Relaxed structures from a DFT study of HBr adsorbed on Ir(111), with a quarter layer of O in fcc hollows (2×2)

They can include metastable forms and reference structures, such as a clean host or a free molecule. Learned potentials proposed many of the starting structures, and made any amorphous part.

A slab (BrHIr64O4), relaxed in r2SCAN+rVV10 with the first 32 atoms held:
70
Lattice="10.8437 0 0 -5.4218 9.3909 0 0 0 25" pbc="T T F"
Ir 0 1.565 5
Ir 2.711 1.565 5
Ir 5.422 1.565 5
Ir 8.133 1.565 5
Ir -1.355 3.913 5
Ir 1.355 3.913 5
Ir 4.066 3.913 5
Ir 6.777 3.913 5
Ir -2.711 6.261 5
Ir 0 6.261 5
Ir 2.711 6.261 5
Ir 5.422 6.261 5
Ir -4.066 8.608 5
Ir -1.355 8.608 5
Ir 1.355 8.608 5
Ir 4.066 8.608 5
Ir 1.355 0.783 7.213
Ir 4.066 0.783 7.213
Ir 6.777 0.783 7.213
Ir 9.488 0.783 7.213
Ir 0 3.13 7.213
Ir 2.711 3.13 7.213
Ir 5.422 3.13 7.213
Ir 8.133 3.13 7.213
Ir -1.355 5.478 7.213
Ir 1.355 5.478 7.213
Ir 4.066 5.478 7.213
Ir 6.777 5.478 7.213
Ir -2.711 7.826 7.213
Ir 0 7.826 7.213
Ir 2.711 7.826 7.213
Ir 5.422 7.826 7.213
Ir 1.364 2.343 9.406
Ir 6.781 2.343 9.397
Ir -1.35 2.35 9.38
Ir 4.071 2.351 9.38
Ir -2.702 4.691 9.38
Ir 0.001 4.69 9.38
Ir 2.719 4.693 9.379
Ir 5.423 4.693 9.382
Ir -4.063 7.043 9.382
Ir -1.35 7.043 9.396
Ir 1.359 7.05 9.402
Ir 4.068 7.043 9.399
Ir -5.415 9.386 9.379
Ir -2.711 9.386 9.38
Ir 0.009 9.386 9.386
Ir 2.708 9.385 9.401
Ir 0.062 1.596 11.636
Ir 2.666 1.591 11.632
Ir 5.471 1.615 11.61
Ir 8.081 1.613 11.622
Ir 1.36 3.845 11.636
Ir -1.351 3.911 11.561
Ir 4.069 3.91 11.558
Ir 6.78 3.853 11.631
Ir -2.658 6.289 11.631
Ir -0.068 6.282 11.621
Ir 2.777 6.282 11.629
Ir 5.367 6.292 11.634
Ir -1.374 8.541 11.61
Ir 4.081 8.541 11.629
Ir -4.063 8.608 11.558
Ir 1.355 8.609 11.623
O 9.486 0.785 12.834
O 1.352 5.48 12.833
O 6.779 5.477 12.841
O 4.096 0.766 12.873
H 5.37 0.032 14.185
Br 1.205 8.696 14.239

A slab (BrHIr64O4), relaxed in r2SCAN+rVV10 with the first 32 atoms held:
70
Lattice="10.8437 0 0 -5.4218 9.3909 0 0 0 25" pbc="T T F"
Ir 0 1.565 5
Ir 2.711 1.565 5
Ir 5.422 1.565 5
Ir 8.133 1.565 5
Ir -1.355 3.913 5
Ir 1.355 3.913 5
Ir 4.066 3.913 5
Ir 6.777 3.913 5
Ir -2.711 6.261 5
Ir 0 6.261 5
Ir 2.711 6.261 5
Ir 5.422 6.261 5
Ir -4.066 8.608 5
Ir -1.355 8.608 5
Ir 1.355 8.608 5
Ir 4.066 8.608 5
Ir 1.355 0.783 7.213
Ir 4.066 0.783 7.213
Ir 6.777 0.783 7.213
Ir 9.488 0.783 7.213
Ir 0 3.13 7.213
Ir 2.711 3.13 7.213
Ir 5.422 3.13 7.213
Ir 8.133 3.13 7.213
Ir -1.355 5.478 7.213
Ir 1.355 5.478 7.213
Ir 4.066 5.478 7.213
Ir 6.777 5.478 7.213
Ir -2.711 7.826 7.213
Ir 0 7.826 7.213
Ir 2.711 7.826 7.213
Ir 5.422 7.826 7.213
Ir -1.35 2.348 9.384
Ir 1.359 2.342 9.398
Ir 4.069 2.349 9.382
Ir 6.781 2.35 9.408
Ir -2.702 4.691 9.376
Ir 0.002 4.691 9.382
Ir 2.717 4.691 9.38
Ir 5.42 4.69 9.379
Ir -4.063 7.046 9.391
Ir -1.355 7.042 9.397
Ir 1.359 7.044 9.382
Ir 4.073 7.042 9.396
Ir -5.411 9.384 9.395
Ir -2.715 9.384 9.401
Ir 0.007 9.387 9.377
Ir 2.712 9.387 9.382
Ir 0.055 1.611 11.631
Ir 2.656 1.609 11.63
Ir 5.479 1.598 11.637
Ir 8.073 1.601 11.639
Ir -1.355 3.912 11.558
Ir 1.357 3.85 11.633
Ir 4.071 3.912 11.561
Ir 6.778 3.859 11.632
Ir -2.646 6.275 11.606
Ir -0.054 6.292 11.634
Ir 2.764 6.29 11.63
Ir 5.357 6.279 11.607
Ir -1.337 8.542 11.621
Ir 4.05 8.537 11.623
Ir -4.064 8.602 11.624
Ir 1.357 8.609 11.558
O 4.063 0.779 12.835
O 9.49 0.777 12.831
O 1.356 5.479 12.839
O 6.777 5.514 12.876
H 6.771 6.957 14.162
Br -4.069 8.411 14.238

A slab (BrHIr64O4), relaxed in r2SCAN+rVV10 with the first 32 atoms held:
70
Lattice="10.8437 0 0 -5.4218 9.3909 0 0 0 25" pbc="T T F"
Ir 0 1.565 5
Ir 2.711 1.565 5
Ir 5.422 1.565 5
Ir 8.133 1.565 5
Ir -1.355 3.913 5
Ir 1.355 3.913 5
Ir 4.066 3.913 5
Ir 6.777 3.913 5
Ir -2.711 6.261 5
Ir 0 6.261 5
Ir 2.711 6.261 5
Ir 5.422 6.261 5
Ir -4.066 8.608 5
Ir -1.355 8.608 5
Ir 1.355 8.608 5
Ir 4.066 8.608 5
Ir 1.355 0.783 7.213
Ir 4.066 0.783 7.213
Ir 6.777 0.783 7.213
Ir 9.488 0.783 7.213
Ir 0 3.13 7.213
Ir 2.711 3.13 7.213
Ir 5.422 3.13 7.213
Ir 8.133 3.13 7.213
Ir -1.355 5.478 7.213
Ir 1.355 5.478 7.213
Ir 4.066 5.478 7.213
Ir 6.777 5.478 7.213
Ir -2.711 7.826 7.213
Ir 0 7.826 7.213
Ir 2.711 7.826 7.213
Ir 5.422 7.826 7.213
Ir 1.355 2.348 9.406
Ir 4.076 2.348 9.38
Ir 6.769 2.337 9.426
Ir 9.48 2.351 9.379
Ir -2.709 4.695 9.381
Ir -0.007 4.701 9.379
Ir 2.714 4.697 9.376
Ir 5.425 4.692 9.386
Ir -4.062 7.042 9.386
Ir 1.361 7.048 9.406
Ir 4.071 7.041 9.396
Ir -1.351 7.056 9.426
Ir -2.706 9.383 9.38
Ir 0.021 9.379 9.4
Ir 2.71 9.384 9.406
Ir 5.422 9.388 9.376
Ir 2.643 1.604 11.523
Ir 0.032 1.602 11.628
Ir 5.435 1.57 11.596
Ir 8.1 1.614 11.632
Ir 6.767 3.85 11.638
Ir -1.364 3.918 11.563
Ir 1.339 3.867 11.627
Ir 4.062 3.882 11.557
Ir -2.662 6.301 11.638
Ir -0.058 6.265 11.632
Ir 2.785 6.26 11.625
Ir 5.373 6.289 11.637
Ir 4.104 8.545 11.625
Ir -4.042 8.627 11.557
Ir -1.353 8.595 11.596
Ir 1.376 8.597 11.621
O 9.496 0.776 12.846
O 1.365 5.474 12.845
O 6.777 5.478 12.845
O 4.367 0.609 13.167
H 5.025 0.229 13.802
Br 1.477 8.538 14.098

A slab (BrHIr64O4), relaxed in rev-vdW-DF2 with the first 32 atoms held:
70
Lattice="10.9141 0 0 -5.4571 9.4519 0 0 0 25.1625" pbc="T T F"
Ir 0 1.575 5.032
Ir 2.729 1.575 5.032
Ir 5.457 1.575 5.032
Ir 8.186 1.575 5.032
Ir -1.364 3.938 5.032
Ir 1.364 3.938 5.032
Ir 4.092 3.938 5.032
Ir 6.821 3.938 5.032
Ir -2.729 6.302 5.032
Ir 0 6.302 5.032
Ir 2.729 6.302 5.032
Ir 5.457 6.302 5.032
Ir -4.092 8.664 5.032
Ir -1.364 8.664 5.032
Ir 1.364 8.664 5.032
Ir 4.092 8.664 5.032
Ir 1.364 0.788 7.26
Ir 4.092 0.788 7.26
Ir 6.821 0.788 7.26
Ir 9.55 0.788 7.26
Ir 0 3.15 7.26
Ir 2.729 3.15 7.26
Ir 5.457 3.15 7.26
Ir 8.186 3.15 7.26
Ir -1.364 5.514 7.26
Ir 1.364 5.514 7.26
Ir 4.092 5.514 7.26
Ir 6.821 5.514 7.26
Ir -2.729 7.877 7.26
Ir 0 7.877 7.26
Ir 2.729 7.877 7.26
Ir 5.457 7.877 7.26
Ir -1.357 2.359 9.443
Ir 4.094 2.358 9.439
Ir -2.722 4.73 9.438
Ir 0.001 4.723 9.448
Ir 2.733 4.723 9.444
Ir 5.455 4.727 9.442
Ir 1.367 7.081 9.448
Ir 0.001 9.435 9.435
Ir 2.736 9.435 9.442
Ir 6.824 2.348 9.465
Ir 1.369 2.36 9.464
Ir -4.091 7.109 9.469
Ir -1.374 7.08 9.491
Ir 4.109 7.081 9.494
Ir -5.447 9.448 9.459
Ir -2.733 9.448 9.465
Ir -1.397 3.949 11.631
Ir 4.125 3.945 11.633
Ir 6.82 3.855 11.593
Ir 1.365 8.651 11.636
Ir 0.031 1.639 11.696
Ir 2.693 1.636 11.697
Ir 5.498 1.573 11.7
Ir 8.14 1.579 11.704
Ir 1.366 3.888 11.709
Ir -2.725 6.309 11.678
Ir -0.059 6.321 11.72
Ir 2.787 6.316 11.709
Ir 5.458 6.302 11.671
Ir -1.332 8.622 11.696
Ir 4.064 8.617 11.699
Ir -4.091 8.686 11.696
O 4.089 0.799 12.946
O 9.55 0.799 12.94
O 1.365 5.507 12.938
O 6.825 5.911 13.277
H 6.821 6.705 13.888
Br -4.107 8.852 14.183

A slab (BrHIr64O4), relaxed in vdW-DF2 with the first 32 atoms held:
70
Lattice="11.2731 0 0 -5.6365 9.7628 0 0 0 25.99" pbc="T T F"
Ir 0 1.627 5.198
Ir 2.818 1.627 5.198
Ir 5.637 1.627 5.198
Ir 8.455 1.627 5.198
Ir -1.409 4.068 5.198
Ir 1.409 4.068 5.198
Ir 4.227 4.068 5.198
Ir 7.045 4.068 5.198
Ir -2.818 6.509 5.198
Ir 0 6.509 5.198
Ir 2.818 6.509 5.198
Ir 5.637 6.509 5.198
Ir -4.227 8.949 5.198
Ir -1.409 8.949 5.198
Ir 1.409 8.949 5.198
Ir 4.227 8.949 5.198
Ir 1.409 0.814 7.499
Ir 4.227 0.814 7.499
Ir 7.045 0.814 7.499
Ir 9.864 0.814 7.499
Ir 0 3.254 7.499
Ir 2.818 3.254 7.499
Ir 5.637 3.254 7.499
Ir 8.455 3.254 7.499
Ir -1.409 5.695 7.499
Ir 1.409 5.695 7.499
Ir 4.227 5.695 7.499
Ir 7.045 5.695 7.499
Ir -2.818 8.136 7.499
Ir 0 8.136 7.499
Ir 2.818 8.136 7.499
Ir 5.637 8.136 7.499
Ir -1.407 2.441 9.745
Ir 4.229 2.442 9.744
Ir -2.81 4.877 9.738
Ir 0.001 4.88 9.744
Ir 2.825 4.877 9.74
Ir 5.636 4.878 9.742
Ir 1.411 7.323 9.745
Ir 0.008 9.759 9.74
Ir 2.818 9.761 9.745
Ir 1.409 2.44 9.769
Ir 7.046 2.442 9.774
Ir -4.226 7.324 9.752
Ir -1.41 7.323 9.766
Ir 4.229 7.323 9.765
Ir -5.627 9.757 9.75
Ir -2.821 9.76 9.757
Ir -1.408 4.066 12.004
Ir 4.231 4.066 12.005
Ir -4.225 8.947 12.042
Ir 1.411 8.951 12.003
Ir 0.094 1.694 12.108
Ir 2.717 1.697 12.108
Ir 5.731 1.688 12.115
Ir 8.35 1.693 12.116
Ir 1.409 3.97 12.112
Ir 7.045 3.973 12.117
Ir -2.72 6.55 12.094
Ir -0.095 6.562 12.113
Ir 2.904 6.557 12.11
Ir 5.53 6.555 12.095
Ir -1.4 8.835 12.102
Ir 4.217 8.833 12.102
O 4.222 0.811 13.234
O 9.864 0.81 13.231
O 1.407 5.699 13.259
O 7.043 5.718 13.271
H 7.038 7.331 15.042
Br -4.219 8.775 15.129

A slab (BrHIr64O4), relaxed in RPBE with the first 32 atoms held:
70
Lattice="10.9911 0 0 -5.4956 9.5186 0 0 0 25.34" pbc="T T F"
Ir 0 1.586 5.068
Ir 2.748 1.586 5.068
Ir 5.496 1.586 5.068
Ir 8.244 1.586 5.068
Ir -1.373 3.966 5.068
Ir 1.373 3.966 5.068
Ir 4.121 3.966 5.068
Ir 6.869 3.966 5.068
Ir -2.748 6.346 5.068
Ir 0 6.346 5.068
Ir 2.748 6.346 5.068
Ir 5.496 6.346 5.068
Ir -4.121 8.725 5.068
Ir -1.373 8.725 5.068
Ir 1.373 8.725 5.068
Ir 4.121 8.725 5.068
Ir 1.373 0.794 7.311
Ir 4.121 0.794 7.311
Ir 6.869 0.794 7.311
Ir 9.617 0.794 7.311
Ir 0 3.173 7.311
Ir 2.748 3.173 7.311
Ir 5.496 3.173 7.311
Ir 8.244 3.173 7.311
Ir -1.373 5.553 7.311
Ir 1.373 5.553 7.311
Ir 4.121 5.553 7.311
Ir 6.869 5.553 7.311
Ir -2.748 7.932 7.311
Ir 0 7.932 7.311
Ir 2.748 7.932 7.311
Ir 5.496 7.932 7.311
Ir -1.369 2.381 9.506
Ir 1.378 2.375 9.53
Ir 4.125 2.382 9.505
Ir 6.874 2.379 9.534
Ir -2.74 4.755 9.501
Ir 0.002 4.755 9.506
Ir 2.754 4.755 9.503
Ir 5.495 4.755 9.504
Ir -4.118 7.144 9.518
Ir -1.372 7.138 9.53
Ir 1.378 7.14 9.506
Ir 4.128 7.137 9.529
Ir -5.485 9.512 9.517
Ir -2.751 9.512 9.523
Ir 0.007 9.514 9.501
Ir 2.749 9.515 9.506
Ir -1.373 3.966 11.707
Ir 4.125 3.965 11.709
Ir 1.376 8.725 11.708
Ir 0.052 1.63 11.783
Ir 2.696 1.629 11.784
Ir 5.551 1.618 11.788
Ir 8.186 1.621 11.79
Ir 1.375 3.908 11.787
Ir 6.87 3.909 11.785
Ir -2.688 6.364 11.77
Ir -0.051 6.376 11.79
Ir 2.798 6.374 11.786
Ir 5.435 6.366 11.771
Ir -4.12 8.722 11.775
Ir -1.359 8.662 11.777
Ir 4.108 8.659 11.778
O 4.124 0.794 13.017
O 9.615 0.793 13.015
O 1.375 5.553 13.026
O 6.87 5.564 13.04
Br -4.12 8.646 14.62
H -4.125 7.203 14.661

A slab (BrHIr64O4), relaxed in rev-vdW-DF2 with the first 32 atoms held:
70
Lattice="10.9141 0 0 -5.4571 9.4519 0 0 0 25.1625" pbc="T T F"
Ir 0 1.575 5.032
Ir 2.729 1.575 5.032
Ir 5.457 1.575 5.032
Ir 8.186 1.575 5.032
Ir -1.364 3.938 5.032
Ir 1.364 3.938 5.032
Ir 4.092 3.938 5.032
Ir 6.821 3.938 5.032
Ir -2.729 6.302 5.032
Ir 0 6.302 5.032
Ir 2.729 6.302 5.032
Ir 5.457 6.302 5.032
Ir -4.092 8.664 5.032
Ir -1.364 8.664 5.032
Ir 1.364 8.664 5.032
Ir 4.092 8.664 5.032
Ir 1.364 0.788 7.26
Ir 4.092 0.788 7.26
Ir 6.821 0.788 7.26
Ir 9.55 0.788 7.26
Ir 0 3.15 7.26
Ir 2.729 3.15 7.26
Ir 5.457 3.15 7.26
Ir 8.186 3.15 7.26
Ir -1.364 5.514 7.26
Ir 1.364 5.514 7.26
Ir 4.092 5.514 7.26
Ir 6.821 5.514 7.26
Ir -2.729 7.877 7.26
Ir 0 7.877 7.26
Ir 2.729 7.877 7.26
Ir 5.457 7.877 7.26
Ir 9.552 2.35 9.444
Ir 4.094 2.372 9.434
Ir 0 4.721 9.44
Ir 2.731 4.726 9.432
Ir 5.463 4.727 9.437
Ir 8.189 4.713 9.433
Ir -4.091 7.088 9.443
Ir 1.367 7.093 9.448
Ir -5.452 9.445 9.445
Ir 5.463 0.006 9.461
Ir 1.376 2.348 9.492
Ir 6.819 2.353 9.492
Ir -1.361 7.07 9.467
Ir 4.098 7.089 9.467
Ir -2.712 9.442 9.487
Ir 2.713 9.437 9.483
Ir -1.369 3.915 11.638
Ir 4.092 3.968 11.597
Ir -1.384 8.609 11.639
Ir -4.071 8.667 11.643
Ir 0.052 1.591 11.707
Ir 2.734 1.596 11.683
Ir 5.437 1.649 11.667
Ir 8.134 1.605 11.71
Ir 1.356 3.885 11.699
Ir 6.838 3.904 11.706
Ir -0.034 6.234 11.66
Ir -2.708 6.285 11.684
Ir 2.779 6.329 11.702
Ir 5.415 6.342 11.716
Ir 4.096 8.606 11.712
Ir 1.344 8.686 11.677
O 9.552 0.782 12.944
O 1.405 5.49 12.952
O 6.807 5.518 12.965
O 4.059 1.736 13.354
H 4.118 0.891 13.856
Br 0.011 8.341 13.872

A slab (BrHIr64O4), relaxed in vdW-DF2 with the first 32 atoms held:
70
Lattice="11.2731 0 0 -5.6365 9.7628 0 0 0 25.99" pbc="T T F"
Ir 0 1.627 5.198
Ir 2.818 1.627 5.198
Ir 5.637 1.627 5.198
Ir 8.455 1.627 5.198
Ir -1.409 4.068 5.198
Ir 1.409 4.068 5.198
Ir 4.227 4.068 5.198
Ir 7.045 4.068 5.198
Ir -2.818 6.509 5.198
Ir 0 6.509 5.198
Ir 2.818 6.509 5.198
Ir 5.637 6.509 5.198
Ir -4.227 8.949 5.198
Ir -1.409 8.949 5.198
Ir 1.409 8.949 5.198
Ir 4.227 8.949 5.198
Ir 1.409 0.814 7.499
Ir 4.227 0.814 7.499
Ir 7.045 0.814 7.499
Ir 9.864 0.814 7.499
Ir 0 3.254 7.499
Ir 2.818 3.254 7.499
Ir 5.637 3.254 7.499
Ir 8.455 3.254 7.499
Ir -1.409 5.695 7.499
Ir 1.409 5.695 7.499
Ir 4.227 5.695 7.499
Ir 7.045 5.695 7.499
Ir -2.818 8.136 7.499
Ir 0 8.136 7.499
Ir 2.818 8.136 7.499
Ir 5.637 8.136 7.499
Ir 2.816 0.002 9.749
Ir 4.229 2.449 9.733
Ir 0.004 4.865 9.741
Ir 2.819 4.886 9.733
Ir 5.641 4.884 9.735
Ir 8.461 4.862 9.735
Ir -1.41 7.297 9.749
Ir 7.043 7.316 9.74
Ir 5.635 9.759 9.744
Ir 1.426 2.428 9.809
Ir 7.032 2.428 9.798
Ir 9.864 2.429 9.754
Ir 1.409 7.33 9.776
Ir 4.223 7.33 9.771
Ir 0.02 9.76 9.774
Ir 2.806 9.754 9.787
Ir -1.403 4.044 12.01
Ir 4.224 4.099 11.972
Ir -1.45 8.852 11.955
Ir -4.189 8.956 12.009
Ir 2.83 1.644 12.089
Ir 0.14 1.667 12.125
Ir 5.628 1.712 12.056
Ir 8.329 1.706 12.113
Ir 1.409 3.963 12.121
Ir 7.056 4.003 12.114
Ir -2.755 6.523 12.103
Ir -0.116 6.521 12.091
Ir 2.918 6.559 12.109
Ir 5.559 6.568 12.124
Ir 4.243 8.836 12.106
Ir 1.36 8.964 12.101
O 9.864 0.825 13.201
O 1.417 5.693 13.241
O 7.032 5.703 13.303
O 4.259 1.63 13.781
H 4.359 0.78 14.257
Br 1.154 8.983 14.643

A slab (BrHIr64O4), relaxed in RPBE with the first 32 atoms held:
70
Lattice="10.9911 0 0 -5.4956 9.5186 0 0 0 25.34" pbc="T T F"
Ir 0 1.586 5.068
Ir 2.748 1.586 5.068
Ir 5.496 1.586 5.068
Ir 8.244 1.586 5.068
Ir -1.373 3.966 5.068
Ir 1.373 3.966 5.068
Ir 4.121 3.966 5.068
Ir 6.869 3.966 5.068
Ir -2.748 6.346 5.068
Ir 0 6.346 5.068
Ir 2.748 6.346 5.068
Ir 5.496 6.346 5.068
Ir -4.121 8.725 5.068
Ir -1.373 8.725 5.068
Ir 1.373 8.725 5.068
Ir 4.121 8.725 5.068
Ir 1.373 0.794 7.311
Ir 4.121 0.794 7.311
Ir 6.869 0.794 7.311
Ir 9.617 0.794 7.311
Ir 0 3.173 7.311
Ir 2.748 3.173 7.311
Ir 5.496 3.173 7.311
Ir 8.244 3.173 7.311
Ir -1.373 5.553 7.311
Ir 1.373 5.553 7.311
Ir 4.121 5.553 7.311
Ir 6.869 5.553 7.311
Ir -2.748 7.932 7.311
Ir 0 7.932 7.311
Ir 2.748 7.932 7.311
Ir 5.496 7.932 7.311
Ir 5.502 0.006 9.527
Ir 4.123 2.389 9.499
Ir 9.619 2.366 9.507
Ir 8.247 4.747 9.495
Ir 0 4.753 9.502
Ir 2.751 4.76 9.493
Ir 5.501 4.76 9.499
Ir -4.12 7.138 9.505
Ir -1.37 7.12 9.534
Ir 1.377 7.144 9.512
Ir 4.127 7.139 9.533
Ir -5.49 9.512 9.508
Ir 2.73 9.503 9.55
Ir 1.387 2.363 9.559
Ir 6.866 2.369 9.56
Ir -2.729 9.508 9.554
Ir 5.472 1.669 11.747
Ir -1.378 3.944 11.712
Ir 4.122 4 11.669
Ir -0.032 6.276 11.739
Ir -4.098 8.73 11.719
Ir -1.39 8.664 11.722
Ir 0.052 1.603 11.789
Ir 2.755 1.61 11.764
Ir 8.195 1.617 11.791
Ir 1.363 3.913 11.778
Ir 6.89 3.933 11.786
Ir -2.728 6.328 11.764
Ir 2.799 6.375 11.784
Ir 5.453 6.389 11.798
Ir 1.349 8.749 11.761
Ir 4.125 8.668 11.794
O 9.622 0.787 13.04
O 1.417 5.524 13.044
O 6.855 5.557 13.059
O 4.069 1.759 13.467
H 4.133 0.902 13.938
Br 0.022 8.425 13.994

A slab (Ir64O4), relaxed in r2SCAN+rVV10 with the first 32 atoms held:
68
Lattice="10.8437 0 0 -5.4218 9.3909 0 0 0 25" pbc="T T F"
Ir 0 1.565 5
Ir 2.711 1.565 5
Ir 5.422 1.565 5
Ir 8.133 1.565 5
Ir -1.355 3.913 5
Ir 1.355 3.913 5
Ir 4.066 3.913 5
Ir 6.777 3.913 5
Ir -2.711 6.261 5
Ir 0 6.261 5
Ir 2.711 6.261 5
Ir 5.422 6.261 5
Ir -4.066 8.608 5
Ir -1.355 8.608 5
Ir 1.355 8.608 5
Ir 4.066 8.608 5
Ir 1.355 0.783 7.213
Ir 4.066 0.783 7.213
Ir 6.777 0.783 7.213
Ir 9.488 0.783 7.213
Ir 0 3.13 7.213
Ir 2.711 3.13 7.213
Ir 5.422 3.13 7.213
Ir 8.133 3.13 7.213
Ir -1.355 5.478 7.213
Ir 1.355 5.478 7.213
Ir 4.066 5.478 7.213
Ir 6.777 5.478 7.213
Ir -2.711 7.826 7.213
Ir 0 7.826 7.213
Ir 2.711 7.826 7.213
Ir 5.422 7.826 7.213
Ir 2.711 0.003 9.398
Ir 5.431 0.005 9.391
Ir -1.352 2.343 9.388
Ir 1.357 2.348 9.422
Ir 6.784 2.348 9.415
Ir 4.069 2.351 9.353
Ir 0.01 4.686 9.375
Ir 2.723 4.686 9.395
Ir 5.418 4.687 9.399
Ir 8.135 4.686 9.371
Ir -4.064 7.042 9.381
Ir -1.352 7.026 9.397
Ir 1.362 7.043 9.387
Ir 4.072 7.042 9.405
Ir -5.417 9.386 9.381
Ir 2.715 9.384 9.38
Ir -1.356 8.559 11.548
Ir 2.686 1.539 11.629
Ir 5.444 1.547 11.627
Ir 0.038 1.584 11.624
Ir 8.09 1.584 11.631
Ir -1.354 3.905 11.567
Ir 1.316 3.886 11.616
Ir 4.071 3.88 11.606
Ir 6.819 3.892 11.614
Ir -2.67 6.269 11.625
Ir -0.044 6.278 11.63
Ir 2.757 6.286 11.63
Ir 5.37 6.28 11.633
Ir 4.065 8.546 11.636
Ir -4.032 8.621 11.56
Ir 1.322 8.624 11.563
O 9.489 0.767 12.863
O 4.061 2.31 12.911
O 1.362 5.494 12.87
O 6.772 5.495 12.875
